Relaxed crystal structures

Zr6MnTe2 (P-62m), relaxed in r2SCAN:
{"group": "P-62m", "cell": {"a": 7.752, "c": 3.738}, "sites": [["Zr", "3g", 0.2412, 0, 0.5], ["Zr", "3f", 0.5915, 0, 0], ["Mn", "1a", 0, 0, 0], ["Te", "2d", "1/3", "2/3", 0.5]]}

Y6MnTe2 (P-62m), relaxed in r2SCAN:
{"group": "P-62m", "cell": {"a": 8.296, "c": 4.21}, "sites": [["Y", "3g", 0.2416, 0, 0.5], ["Y", "3f", 0.603, 0, 0], ["Mn", "1a", 0, 0, 0], ["Te", "2d", "1/3", "2/3", 0.5]]}

La6MnTe2 (P-62m), relaxed in r2SCAN:
{"group": "P-62m", "cell": {"a": 8.805, "c": 4.366}, "sites": [["La", "3g", 0.2464, 0, 0.5], ["La", "3f", 0.585, 0, 0], ["Mn", "1a", 0, 0, 0], ["Te", "2d", "1/3", "2/3", 0.5]]}

Y6CrTe2 (P-62m), relaxed in r2SCAN:
{"group": "P-62m", "cell": {"a": 8.311, "c": 4.238}, "sites": [["Y", "3g", 0.2436, 0, 0.5], ["Y", "3f", 0.5985, 0, 0], ["Cr", "1a", 0, 0, 0], ["Te", "2d", "1/3", "2/3", 0.5]]}

Tb6CrTe2 (P-62m), relaxed in r2SCAN:
{"group": "P-62m", "cell": {"a": 8.393, "c": 4.118}, "sites": [["Tb", "3g", 0.2434, 0, 0.5], ["Tb", "3f", 0.5972, 0, 0], ["Cr", "1a", 0, 0, 0], ["Te", "2d", "1/3", "2/3", 0.5]]}

Tb6CrSbTe (P-6), relaxed in r2SCAN:
{"group": "P-6", "cell": {"a": 8.246, "c": 4.327}, "sites": [["Tb", "3k", 0.242, 0.0016, 0.5], ["Tb", "3j", 0.5994, 0.0069, 0], ["Cr", "1a", 0, 0, 0], ["Te", "1d", "1/3", "2/3", 0.5], ["Sb", "1f", "2/3", "1/3", 0.5]]}

Tb6CrBiTe (P-6), relaxed in r2SCAN:
{"group": "P-6", "cell": {"a": 8.299, "c": 4.343}, "sites": [["Tb", "3k", 0.2398, 0.0004, 0.5], ["Tb", "3j", 0.599, 0.0009, 0], ["Cr", "1a", 0, 0, 0], ["Te", "1d", "1/3", "2/3", 0.5], ["Bi", "1f", "2/3", "1/3", 0.5]]}

Nd3Tb3CrBiTe (P-6), relaxed in r2SCAN:
{"group": "P-6", "cell": {"a": 8.415, "c": 4.456}, "sites": [["Tb", "3k", 0.238, 0.0005, 0.5], ["Nd", "3j", 0.5938, 0.0003, 0], ["Cr", "1a", 0, 0, 0], ["Te", "1d", "1/3", "2/3", 0.5], ["Bi", "1f", "2/3", "1/3", 0.5]]}

Nd3Tb3CrBiTe (P-6), relaxed in PBEsol:
{"group": "P-6", "cell": {"a": 8.295, "c": 4.264}, "sites": [["Tb", "3k", 0.2339, -0.0001, 0.5], ["Nd", "3j", 0.5986, -0.0017, 0], ["Cr", "1a", 0, 0, 0], ["Te", "1d", "1/3", "2/3", 0.5], ["Bi", "1f", "2/3", "1/3", 0.5]]}

Nd3Tb3CrBiTe (P-6), no spin, relaxed in r2SCAN:
{"group": "P-6", "cell": {"a": 8.386, "c": 4.336}, "sites": [["Tb", "3k", 0.2284, 0.0001, 0.5], ["Nd", "3j", 0.6043, 0.0005, 0], ["Cr", "1a", 0, 0, 0], ["Te", "1d", "1/3", "2/3", 0.5], ["Bi", "1f", "2/3", "1/3", 0.5]]}

Nd3Tb3CrSbTe (P-6), relaxed in PBEsol:
{"group": "P-6", "cell": {"a": 8.239, "c": 4.242}, "sites": [["Tb", "3k", 0.2371, 0.002, 0.5], ["Nd", "3j", 0.5986, 0.0035, 0], ["Cr", "1a", 0, 0, 0], ["Te", "1d", "1/3", "2/3", 0.5], ["Sb", "1f", "2/3", "1/3", 0.5]]}

Nd3Lu3CrSbTe (P-6), relaxed in PBEsol:
{"group": "P-6", "cell": {"a": 8.105, "c": 4.239}, "sites": [["Lu", "3k", 0.2314, 0.0021, 0.5], ["Nd", "3j", 0.6029, 0.0036, 0], ["Cr", "1a", 0, 0, 0], ["Te", "1d", "1/3", "2/3", 0.5], ["Sb", "1f", "2/3", "1/3", 0.5]]}

Pr3Lu3CrSbTe (P-6), relaxed in r2SCAN:
{"group": "P-6", "cell": {"a": 8.246, "c": 4.442}, "sites": [["Lu", "3k", 0.234, 0.0027, 0.5], ["Pr", "3j", 0.6028, 0.0044, 0], ["Cr", "1a", 0, 0, 0], ["Te", "1d", "1/3", "2/3", 0.5], ["Sb", "1f", "2/3", "1/3", 0.5]]}

Pr3Lu3CrSbTe (P-62m), relaxed in r2SCAN:
{"group": "P-62m", "cell": {"a": 8.244, "c": 8.887}, "sites": [["Lu", "3f", 0.2364, 0, 0], ["Lu", "3g", 0.2288, 0, 0.5], ["Pr", "6i", 0.6005, 0, 0.2481], ["Cr", "2e", 0, 0, 0.2488], ["Sb", "2c", "1/3", "2/3", 0], ["Te", "2d", "1/3", "2/3", 0.5]]}

Pr3Lu3CrSbTe (Pnnm), relaxed in r2SCAN:
{"group": "Pnnm", "cell": {"a": 15.103, "b": 17.653, "c": 4.076}, "sites": [["Lu", "4g", 0.1374, 0.0325, 0], ["Lu", "4g", 0.067, 0.2337, 0], ["Pr", "4g", 0.5805, 0.0872, 0], ["Lu", "4g", 0.4688, 0.4027, 0], ["Pr", "4g", 0.7874, 0.2052, 0], ["Pr", "4g", 0.8646, 0.4069, 0], ["Sb", "4g", 0.4277, 0.2236, 0], ["Te", "4g", 0.2529, 0.4332, 0], ["Cr", "4g", 0.6663, 0.35, 0]]}
